Relaxed structures from a DFT study of AlMe2(OiPr) adsorbed on bare Rh(111)

They can include metastable forms and reference structures, such as a clean host or a free molecule. Learned potentials proposed many of the starting structures, and made any amorphous part.

A slab (AlC5H13ORh64), relaxed in vdW-DF2 with the first 32 atoms held:
84
Lattice="11.1738 0 0 -5.5869 9.6768 0 0 0 31.287" pbc="T T F"
Rh 0 1.612 5.214
Rh 2.794 1.612 5.214
Rh 5.587 1.612 5.214
Rh 8.381 1.612 5.214
Rh -1.396 4.032 5.214
Rh 1.396 4.032 5.214
Rh 4.19 4.032 5.214
Rh 6.983 4.032 5.214
Rh -2.794 6.451 5.214
Rh 0 6.451 5.214
Rh 2.794 6.451 5.214
Rh 5.587 6.451 5.214
Rh -4.19 8.871 5.214
Rh -1.396 8.871 5.214
Rh 1.396 8.871 5.214
Rh 4.19 8.871 5.214
Rh 1.396 0.806 7.495
Rh 4.19 0.806 7.495
Rh 6.983 0.806 7.495
Rh 9.777 0.806 7.495
Rh 0 3.226 7.495
Rh 2.794 3.226 7.495
Rh 5.587 3.226 7.495
Rh 8.381 3.226 7.495
Rh -1.396 5.645 7.495
Rh 1.396 5.645 7.495
Rh 4.19 5.645 7.495
Rh 6.983 5.645 7.495
Rh -2.794 8.064 7.495
Rh 0 8.064 7.495
Rh 2.794 8.064 7.495
Rh 5.587 8.064 7.495
Rh 2.797 0.004 9.736
Rh 5.576 0.004 9.723
Rh 11.166 0 9.733
Rh 1.397 2.43 9.73
Rh 6.973 2.422 9.729
Rh 9.772 2.424 9.732
Rh 2.795 4.833 9.738
Rh 5.563 4.832 9.75
Rh 8.37 4.843 9.731
Rh 4.187 7.259 9.717
Rh 6.978 7.253 9.736
Rh 2.792 9.674 9.723
Rh 4.186 2.439 9.756
Rh 0.009 4.862 9.768
Rh -1.379 7.254 9.765
Rh 1.401 7.258 9.772
Rh -0.008 1.609 11.977
Rh 2.781 1.619 11.976
Rh 5.59 1.61 11.979
Rh 8.37 1.612 11.985
Rh -1.42 4.01 11.973
Rh 1.396 4.017 11.968
Rh 6.975 4.028 11.973
Rh 2.831 6.441 12.013
Rh -2.831 6.455 11.975
Rh 5.572 6.46 11.976
Rh -4.204 8.878 11.985
Rh -1.415 8.895 11.975
Rh 1.389 8.92 12.028
Rh 4.188 8.88 11.98
Rh -0.063 6.431 12.099
Rh 4.181 4.036 12.229
Al 1.836 7.513 14.102
O 0.299 6.619 14.331
C 4.168 4.015 14.358
H 4.809 3.196 14.687
H 3.144 3.86 14.699
H -1.161 4.306 14.686
H 4.554 4.971 14.714
H -2.443 6.576 14.679
H 0.41 4.206 15.503
C -0.579 4.669 15.541
C -0.469 6.196 15.508
C -1.831 6.899 15.529
H -1.712 7.983 15.473
H 3.681 8.523 15.598
C 2.762 7.965 15.792
H 3.025 7.052 16.337
H 0.117 6.53 16.374
H -2.369 6.652 16.448
H 2.123 8.573 16.44
H -1.082 4.345 16.456

A slab (Rh64), relaxed in vdW-DF2 with the first 32 atoms held:
64
Lattice="11.1738 0 0 -5.5869 9.6768 0 0 0 31.287" pbc="T T F"
Rh 0 1.612 5.214
Rh 2.794 1.612 5.214
Rh 5.587 1.612 5.214
Rh 8.381 1.612 5.214
Rh -1.396 4.032 5.214
Rh 1.396 4.032 5.214
Rh 4.19 4.032 5.214
Rh 6.983 4.032 5.214
Rh -2.794 6.451 5.214
Rh 0 6.451 5.214
Rh 2.794 6.451 5.214
Rh 5.587 6.451 5.214
Rh -4.19 8.871 5.214
Rh -1.396 8.871 5.214
Rh 1.396 8.871 5.214
Rh 4.19 8.871 5.214
Rh 1.396 0.806 7.495
Rh 4.19 0.806 7.495
Rh 6.983 0.806 7.495
Rh 9.777 0.806 7.495
Rh 0 3.226 7.495
Rh 2.794 3.226 7.495
Rh 5.587 3.226 7.495
Rh 8.381 3.226 7.495
Rh -1.396 5.645 7.495
Rh 1.396 5.645 7.495
Rh 4.19 5.645 7.495
Rh 6.983 5.645 7.495
Rh -2.794 8.064 7.495
Rh 0 8.064 7.495
Rh 2.794 8.064 7.495
Rh 5.587 8.064 7.495
Rh 2.788 0.003 9.736
Rh 5.581 0.003 9.737
Rh 8.375 0.003 9.737
Rh 11.168 0.003 9.737
Rh 1.391 2.422 9.737
Rh 4.185 2.422 9.737
Rh 6.978 2.422 9.736
Rh 9.771 2.422 9.737
Rh -0.005 4.841 9.737
Rh 2.788 4.842 9.737
Rh 5.581 4.842 9.736
Rh 8.375 4.842 9.736
Rh -1.402 7.261 9.737
Rh 1.391 7.261 9.737
Rh 4.185 7.261 9.737
Rh 6.978 7.261 9.737
Rh -0.008 1.618 11.984
Rh 2.785 1.617 11.984
Rh 5.579 1.618 11.984
Rh 8.372 1.617 11.984
Rh -1.405 4.037 11.984
Rh 1.389 4.037 11.984
Rh 4.182 4.037 11.984
Rh 6.976 4.036 11.983
Rh -2.802 6.456 11.984
Rh -0.008 6.456 11.984
Rh 2.785 6.456 11.984
Rh 5.579 6.456 11.985
Rh -4.198 8.876 11.984
Rh -1.405 8.875 11.984
Rh 1.388 8.875 11.984
Rh 4.182 8.875 11.984
